Relaxed surfaces of Hf4CN (Imma)

Miller indices refer to the conventional cell with roughly a = 6.4 Å, b = 6.5 Å, c = 9.1 Å. A slab's termination, or an adsorbate's site, needn't be the most stable one. Unless it was free, the lattice is the bulk crystal's, which may come from another functional.

A (110) slab with Hf8N2 beyond the crystal's formula (3 C, 20 Hf and 5 N atoms), relaxed in r2SCAN:
28
Lattice="6.4519 0 0 0.0282 6.4519 0 0 0 24.2283" pbc="T T F"
N 3.195 6.447 7.379
Hf 1.625 1.563 7.692
Hf 4.747 1.554 7.659
Hf 1.664 4.887 7.716
Hf 4.777 4.87 7.672
Hf 0.037 3.229 9.749
Hf 6.461 6.45 9.722
Hf 3.209 3.222 9.786
Hf 3.246 6.443 9.783
C 1.612 1.596 9.9
N 1.627 4.846 9.901
Hf 1.622 4.775 12.037
Hf 1.614 1.689 12.064
N 0.025 3.237 12.114
C 3.251 3.237 12.114
Hf 4.879 1.698 12.191
Hf 4.887 4.784 12.164
N 4.874 1.627 14.327
C 4.89 4.877 14.328
Hf 3.256 0.03 14.445
Hf 3.292 3.251 14.442
Hf 0.04 0.023 14.507
Hf 6.465 3.244 14.48
Hf 4.838 1.586 16.513
Hf 4.877 4.91 16.536
Hf 1.724 1.603 16.556
Hf 1.754 4.919 16.569
N 3.307 0.026 16.85

A (110) slab with Hf8N2 beyond the crystal's formula (8 C, 40 Hf and 10 N atoms), relaxed in r2SCAN:
58
Lattice="6.4519 0 0 -0.0564 12.9037 0 0 0 24.2283" pbc="T T F"
N -0.012 3.291 7.437
C -0.023 6.46 7.434
N 6.407 9.706 7.398
Hf 1.505 4.851 7.618
Hf 1.468 8.123 7.623
Hf 1.566 1.683 7.674
Hf 4.87 1.663 7.678
Hf 4.914 4.841 7.654
Hf 4.883 8.107 7.651
Hf 1.515 11.285 7.695
Hf 4.836 11.257 7.719
Hf 6.45 0.017 9.738
Hf 6.435 3.231 9.789
Hf 3.218 3.262 9.792
C 1.58 4.863 9.847
Hf 3.212 6.409 9.797
Hf -0.025 6.462 9.785
Hf 3.178 9.696 9.793
Hf 6.394 9.696 9.798
Hf 3.176 12.875 9.761
N 4.839 4.857 9.855
C 1.549 11.282 9.893
N 4.792 11.286 9.897
Hf 4.76 4.846 12.047
Hf 4.723 11.299 12.03
C 3.223 3.215 12.114
Hf 1.662 4.839 12.064
N 3.209 6.441 12.115
C 3.194 9.667 12.114
Hf 1.636 11.292 12.057
N 3.179 12.893 12.113
Hf 1.685 1.584 12.181
Hf 4.783 1.591 12.164
Hf 1.666 8.035 12.198
Hf 4.752 8.043 12.171
N 1.596 8.048 14.331
C 4.839 8.053 14.335
Hf 3.233 0.021 14.431
N 1.606 1.574 14.373
C 4.865 1.568 14.382
Hf 0.01 3.2 14.44
Hf 3.227 3.168 14.437
Hf -0.005 9.639 14.43
Hf 3.211 9.638 14.435
Hf -0.038 12.872 14.444
Hf -0.005 6.414 14.49
Hf 3.213 6.459 14.467
Hf 4.874 8.049 16.534
Hf 1.553 8.078 16.51
Hf 1.531 1.59 16.574
Hf 4.94 1.58 16.61
Hf 4.879 4.748 16.554
Hf 1.575 4.768 16.551
Hf 1.506 11.227 16.577
Hf 4.921 11.212 16.605
N 0.006 3.14 16.791
N -0.018 9.628 16.83
C -0.04 12.874 16.795

A (110) slab (5 C, 20 Hf and 5 N atoms), relaxed in r2SCAN:
30
Lattice="6.4519 0 0 0.0282 6.4519 0 0 0 24.2283" pbc="T T F"
C 0.019 0.008 7.42
N 3.212 0.006 7.456
Hf 1.63 1.531 7.621
Hf 4.834 1.528 7.638
Hf 1.654 4.934 7.66
Hf 4.861 4.92 7.651
Hf 6.451 0.005 9.796
C 1.622 1.606 9.843
Hf 0.06 3.241 9.806
Hf 3.22 3.23 9.803
Hf 3.244 6.447 9.81
N 1.638 4.853 9.852
Hf 1.627 4.78 12.037
Hf 1.62 1.681 12.058
N 0.025 3.237 12.114
C 3.251 3.237 12.114
Hf 4.875 1.693 12.191
Hf 4.882 4.792 12.17
Hf 0.022 0.016 14.432
Hf 3.258 0.026 14.418
N 4.864 1.62 14.376
Hf 3.282 3.243 14.425
Hf 6.442 3.232 14.422
C 4.88 4.867 14.386
Hf 4.847 1.539 16.569
Hf 1.64 1.553 16.577
Hf 1.667 4.945 16.59
Hf 4.871 4.942 16.607
C 0.003 0.014 16.808
N 3.261 0.015 16.772

A (110) slab with Hf8 beyond the crystal's formula (8 C, 40 Hf and 8 N atoms), relaxed in r2SCAN:
56
Lattice="6.4519 0 0 0.0564 12.9037 0 0 0 24.2283" pbc="T T F"
C 0.004 -0.001 7.437
N 3.26 12.901 7.465
Hf 1.621 1.518 7.648
Hf 4.82 1.504 7.652
Hf 1.644 4.826 7.714
Hf 4.868 4.798 7.663
Hf 1.655 8.062 7.708
Hf 4.879 8.092 7.663
Hf 1.673 11.385 7.691
Hf 4.874 11.379 7.669
Hf 3.269 6.439 9.7
Hf 6.476 6.447 9.696
Hf 6.443 0.002 9.815
Hf 3.219 3.244 9.784
Hf 0.046 3.263 9.779
Hf 0.075 9.653 9.782
Hf 3.246 9.658 9.787
Hf 3.266 12.897 9.833
C 1.609 1.604 9.872
N 1.641 4.846 9.9
C 1.656 8.046 9.905
N 1.65 11.298 9.884
Hf 1.632 4.785 12.037
Hf 1.654 11.227 12.05
Hf 1.618 1.689 12.07
N 0.025 3.237 12.114
C 3.251 3.237 12.114
Hf 1.653 8.131 12.063
N 0.053 9.688 12.114
C 3.279 9.688 12.114
Hf 4.87 1.689 12.192
Hf 4.883 4.784 12.159
Hf 4.904 8.15 12.179
Hf 4.905 11.246 12.165
N 4.861 1.627 14.328
N 4.907 8.079 14.344
C 4.902 11.331 14.323
Hf 3.283 3.229 14.444
Hf 6.455 3.21 14.449
C 4.892 4.869 14.357
Hf 0.059 6.472 14.414
Hf 3.292 6.48 14.395
Hf 3.312 9.719 14.442
Hf 6.483 9.723 14.446
Hf 0.025 0.026 14.532
Hf 3.232 0.034 14.529
Hf 4.857 1.647 16.514
Hf 4.884 7.992 16.537
Hf 4.903 11.315 16.52
Hf 1.633 1.675 16.565
Hf 1.682 4.97 16.576
Hf 4.88 4.955 16.58
Hf 1.684 7.997 16.559
Hf 1.678 11.285 16.565
C 0.045 6.474 16.791
N 3.298 6.476 16.763
